Relaxed structures from a DFT study of these cases:
- dimethylbis(methylcyclopentadienyl)hafnium adsorbed on β-Si3N4(0001) with 6.0 OH and 6.0 NH per nm²
- the reaction O-H* + Hf(MeCp)2Me2 → O-Hf(MeCp)2Me* + CH4 (Hf(MeCp)2Me2 = dimethylbis(methylcyclopentadienyl)hafnium) on β-Si3N4(0001) with 6.0 OH and 6.0 NH per nm²
- the reaction O-H* + Hf(MeCp)2Me2 → O-Hf(MeCp)Me2* + MeCpH (Hf(MeCp)2Me2 = dimethylbis(methylcyclopentadienyl)hafnium) on β-Si3N4(0001) with 6.0 OH and 6.0 NH per nm²

They can include metastable forms and reference structures, such as a clean host or a free molecule. Learned potentials proposed many of the starting structures, and made any amorphous part.

A slab (C8H48HfN60O9Si45), relaxed in r2SCAN+rVV10 with the first 60 atoms held:
171
Lattice="13.1581 0 0 -6.5791 11.3953 0 0 0 30" pbc="T T F"
H 10.907 0.976 6
H 6.859 1.361 6
H 1.971 1.461 6
H 4.328 4.775 6
H 0.28 5.159 6
H 8.55 5.26 6
H -2.251 8.573 6
H 6.859 8.958 6
H 1.971 9.058 6
H 4.546 1.866 6.36
H -0.657 2.727 6.36
H 9.268 3.005 6.359
H -2.033 5.664 6.36
H 5.922 6.525 6.36
H 2.69 6.803 6.359
H 4.546 9.463 6.36
H -0.657 10.323 6.36
H -3.89 10.602 6.359
N 8.772 0 7.197
Si 10.487 0.212 7.197
Si 7.731 1.378 7.197
Si 1.52 2.207 7.197
N -0.203 2.392 7.197
N 4.609 2.426 7.197
N 8.752 2.779 7.197
N 2.193 3.798 7.197
Si 3.908 4.011 7.197
Si 1.152 5.177 7.197
Si 8.099 6.006 7.197
N -1.97 6.225 7.197
N 6.376 6.19 7.197
N 2.173 6.577 7.197
N -4.386 7.597 7.197
Si -2.672 7.809 7.197
Si 7.731 8.975 7.197
Si 1.52 9.804 7.197
N -0.203 9.989 7.197
N 4.609 10.023 7.197
N -4.406 10.375 7.197
N 4.386 0 8.649
N 10.985 1.02 8.649
N 1.97 1.372 8.649
N 6.782 1.406 8.649
Si 5.059 1.591 8.649
Si -1.152 2.42 8.649
Si 9.251 3.586 8.649
N -2.193 3.798 8.649
N 4.406 4.818 8.649
N 0.203 5.205 8.649
N 8.549 5.171 8.649
Si -1.52 5.39 8.649
Si 5.427 6.218 8.649
Si 2.672 7.384 8.649
N 4.386 7.597 8.649
N -2.173 8.617 8.649
N 1.97 8.969 8.649
N 6.782 9.003 8.649
Si 5.059 9.188 8.649
Si -1.152 10.017 8.649
Si -3.908 11.183 8.649
N 8.773 0 10.121
Si 10.493 0.199 10.099
Si 7.74 1.39 10.098
Si 1.509 2.211 10.104
N -0.219 2.396 10.102
N 4.616 2.411 10.099
N 8.768 2.789 10.1
N 2.193 3.801 10.116
Si 3.912 3.997 10.096
Si 1.159 5.189 10.097
Si 8.084 6.007 10.099
N -1.968 6.206 10.099
N 6.358 6.192 10.099
N 2.184 6.59 10.099
N -4.384 7.595 10.119
Si -2.665 7.796 10.101
Si 7.74 8.984 10.095
Si 1.502 9.806 10.098
N -0.223 9.996 10.102
N 4.611 10.005 10.099
N -4.397 10.389 10.099
N 4.412 4.796 11.545
N 0.216 5.228 11.546
N 1.94 8.972 11.549
N 6.791 8.991 11.535
N 11 0.991 11.552
N 1.957 1.389 11.559
N 6.801 1.426 11.551
Si 5.079 1.589 11.563
Si -1.159 2.403 11.568
Si 9.247 3.602 11.564
N 8.52 5.17 11.55
Si -1.506 5.389 11.564
Si 5.414 6.203 11.561
Si 2.661 7.402 11.562
N -2.164 8.593 11.552
Si 5.077 9.175 11.556
Si -1.172 10.006 11.566
Si -3.921 11.202 11.565
N 4.383 0.006 11.663
N -2.19 3.796 11.667
N 4.381 7.592 11.661
N -4.44 10.317 12.921
Si 10.475 0.214 13.016
Si 7.735 1.355 13.014
Si 1.542 2.202 13.036
N -0.166 2.415 12.984
N 4.577 2.458 12.965
N 8.762 2.729 12.971
Si 3.883 4.026 13.008
Si 1.147 5.16 13.009
Si 8.113 6.008 13.019
N -2.021 6.249 12.965
N 6.407 6.208 12.972
N 2.173 6.536 12.97
Si -2.699 7.833 13.024
Si 7.724 8.948 13.002
Si 1.533 9.813 13.016
N -0.17 10.018 12.97
N 4.565 10.029 12.966
N 2.187 3.803 13.136
N 2.197 11.391 13.145
N 8.763 7.589 13.153
H 9.533 2.635 13.631
H -0.461 3.149 13.628
H -2.483 5.628 13.629
H 2.946 6.437 13.627
H 6.108 6.931 13.628
H 4.085 9.406 13.616
H -0.48 10.724 13.637
H 4.161 1.832 13.651
H -3.959 10.57 13.775
H 11.857 1.413 14.198
H 8.454 4.224 14.239
H 5.251 5.212 14.236
H -0.568 5.764 14.227
H 1.869 8.03 14.237
H 5.996 9.545 14.175
O 10.952 1.074 14.32
O 6.77 1.305 14.33
O 2.042 1.386 14.344
H 6.075 1.979 14.325
O 4.333 4.901 14.313
O 0.16 5.126 14.31
O 8.634 5.174 14.322
O -2.221 8.663 14.344
O 6.731 8.918 14.301
H -1.308 8.981 14.256
O 2.055 8.98 14.32
H -4.142 9.604 15.887
H 4.402 2.965 16.024
Hf 2.211 1.317 16.305
H 5.078 1.349 16.342
H 6.544 10.566 16.349
H 1.374 3.914 16.38
C 4.274 2.042 16.607
C -4.434 10.271 16.687
H -0.048 2.951 16.775
C -5.734 10.766 16.941
C 1.028 3.05 16.962
H 4.433 2.312 17.657
C -3.577 10.772 17.7
H -2.517 10.584 17.782
H 1.143 3.295 18.022
C 0.904 0.172 18.11
C 2.237 0.166 18.59
H 0.077 0.7 18.558
C 2.741 0.866 19.809
H 3.822 1.003 19.767
H 2.276 1.846 19.935
H 2.517 0.283 20.706

A slab (C14H56HfN60O9Si45), relaxed in r2SCAN+rVV10 with the first 60 atoms held:
185
Lattice="13.1581 0 0 -6.5791 11.3953 0 0 0 30" pbc="T T F"
H 10.907 0.976 6
H 6.859 1.361 6
H 1.971 1.461 6
H 4.328 4.775 6
H 0.28 5.159 6
H 8.55 5.26 6
H -2.251 8.573 6
H 6.859 8.958 6
H 1.971 9.058 6
H 4.546 1.866 6.36
H -0.657 2.727 6.36
H 9.268 3.005 6.359
H -2.033 5.664 6.36
H 5.922 6.525 6.36
H 2.69 6.803 6.359
H 4.546 9.463 6.36
H -0.657 10.323 6.36
H -3.89 10.602 6.359
N 8.772 0 7.197
Si 10.487 0.212 7.197
Si 7.731 1.378 7.197
Si 1.52 2.207 7.197
N -0.203 2.392 7.197
N 4.609 2.426 7.197
N 8.752 2.779 7.197
N 2.193 3.798 7.197
Si 3.908 4.011 7.197
Si 1.152 5.177 7.197
Si 8.099 6.006 7.197
N -1.97 6.225 7.197
N 6.376 6.19 7.197
N 2.173 6.577 7.197
N -4.386 7.597 7.197
Si -2.672 7.809 7.197
Si 7.731 8.975 7.197
Si 1.52 9.804 7.197
N -0.203 9.989 7.197
N 4.609 10.023 7.197
N -4.406 10.375 7.197
N 4.386 0 8.649
N 10.985 1.02 8.649
N 1.97 1.372 8.649
N 6.782 1.406 8.649
Si 5.059 1.591 8.649
Si -1.152 2.42 8.649
Si 9.251 3.586 8.649
N -2.193 3.798 8.649
N 4.406 4.818 8.649
N 0.203 5.205 8.649
N 8.549 5.171 8.649
Si -1.52 5.39 8.649
Si 5.427 6.218 8.649
Si 2.672 7.384 8.649
N 4.386 7.597 8.649
N -2.173 8.617 8.649
N 1.97 8.969 8.649
N 6.782 9.003 8.649
Si 5.059 9.188 8.649
Si -1.152 10.017 8.649
Si -3.908 11.183 8.649
Si 10.493 0.197 10.097
Si 7.741 1.388 10.095
Si 1.503 2.208 10.099
N -0.222 2.399 10.098
N 4.617 2.41 10.102
N 8.763 2.792 10.1
N 2.192 3.797 10.121
Si 3.912 3.996 10.097
Si 1.16 5.188 10.098
Si 8.083 6.01 10.098
N -1.967 6.208 10.099
N 6.357 6.195 10.101
N 2.187 6.588 10.099
N -4.386 7.599 10.117
Si -2.666 7.797 10.099
Si 7.741 8.99 10.099
Si 1.504 9.805 10.097
N -0.221 9.993 10.1
N 4.615 10.004 10.101
N -4.391 10.39 10.103
N 2.195 11.393 10.114
N 10.998 0.993 11.546
N 6.804 1.417 11.546
N 4.405 4.799 11.546
N 0.217 5.227 11.549
N 1.941 8.969 11.548
N 1.938 1.376 11.553
Si 5.085 1.592 11.569
Si -1.17 2.408 11.558
Si 9.237 3.607 11.564
N 8.519 5.177 11.551
Si -1.504 5.384 11.561
Si 5.412 6.202 11.564
Si 2.665 7.402 11.562
N -2.163 8.592 11.552
N 6.803 9.028 11.552
Si 5.082 9.183 11.564
Si -1.165 10.003 11.566
Si -3.909 11.205 11.568
N 4.39 0.004 11.663
N 10.958 3.799 11.658
N 4.387 7.597 11.665
Si 10.475 0.22 13.011
Si 7.74 1.352 13.005
Si 1.525 2.219 13.015
N -0.177 2.431 12.962
N 4.582 2.465 12.958
N 8.744 2.738 12.968
Si 3.884 4.02 13.011
Si 1.146 5.161 13.017
Si 8.112 6.017 13.018
N -2.014 6.238 12.968
N 6.408 6.211 12.974
N 2.174 6.535 12.97
Si -2.688 7.815 13.018
Si 7.738 8.96 13.019
Si 1.534 9.813 13.012
N -0.168 10.012 12.971
N 4.574 10.038 12.972
N -4.391 10.334 12.977
N -4.387 7.596 13.137
N 2.203 11.387 13.119
N 2.185 3.8 13.152
H 9.5 2.674 13.65
H -0.483 3.142 13.626
H -2.479 5.617 13.629
H 2.947 6.437 13.629
H 6.104 6.926 13.635
H 4.1 9.419 13.63
H -0.49 10.708 13.645
H 4.263 1.843 13.698
H -3.628 10.258 13.652
H 1.853 0.432 14.237
H 11.84 1.404 14.247
H -0.564 5.763 14.239
H 1.868 8.037 14.245
H 6.023 9.556 14.235
O 10.925 1.087 14.32
O 6.818 1.237 14.337
O 1.994 1.388 14.334
O 4.321 4.907 14.315
O 0.167 5.129 14.323
H 5.247 5.197 14.258
O 8.644 5.212 14.336
O -2.249 8.657 14.341
O 6.754 8.922 14.321
H -1.345 9.004 14.305
O 2.056 8.987 14.323
H 8.381 4.282 14.352
H 6.251 1.975 14.585
H 3.991 0.695 15.404
H -1.121 11.13 15.724
H 5.628 3.468 15.915
C 4.545 0.138 16.166
H 2.765 3.049 16.184
H 7.169 2.696 16.402
H -2.667 10.684 16.447
H 0.412 9.682 16.635
C 6.21 3.078 16.762
H 4.294 5.198 16.964
C 2.924 2.785 17.219
H 2.02 0.76 17.343
H 8.068 0.614 17.408
H 6.436 3.951 17.384
H -1.101 9.169 17.397
C -0.098 9.551 17.591
C 2.526 1.576 17.833
Hf 5.033 1.508 17.878
C 3.996 5.011 17.995
H 0.448 8.784 18.147
C 7.347 0.516 18.207
C 3.561 3.598 18.186
H 3.166 5.686 18.225
C -0.116 10.822 18.372
H 4.826 5.274 18.652
C 7.123 1.448 19.25
C 2.946 1.613 19.18
H 7.643 2.385 19.384
C 3.599 2.859 19.394
C -0.926 11.111 19.501
H 2.794 0.84 19.918
H -1.702 10.471 19.896
C 6.083 0.948 20.058
H 4.008 3.211 20.329
H 5.674 1.423 20.936
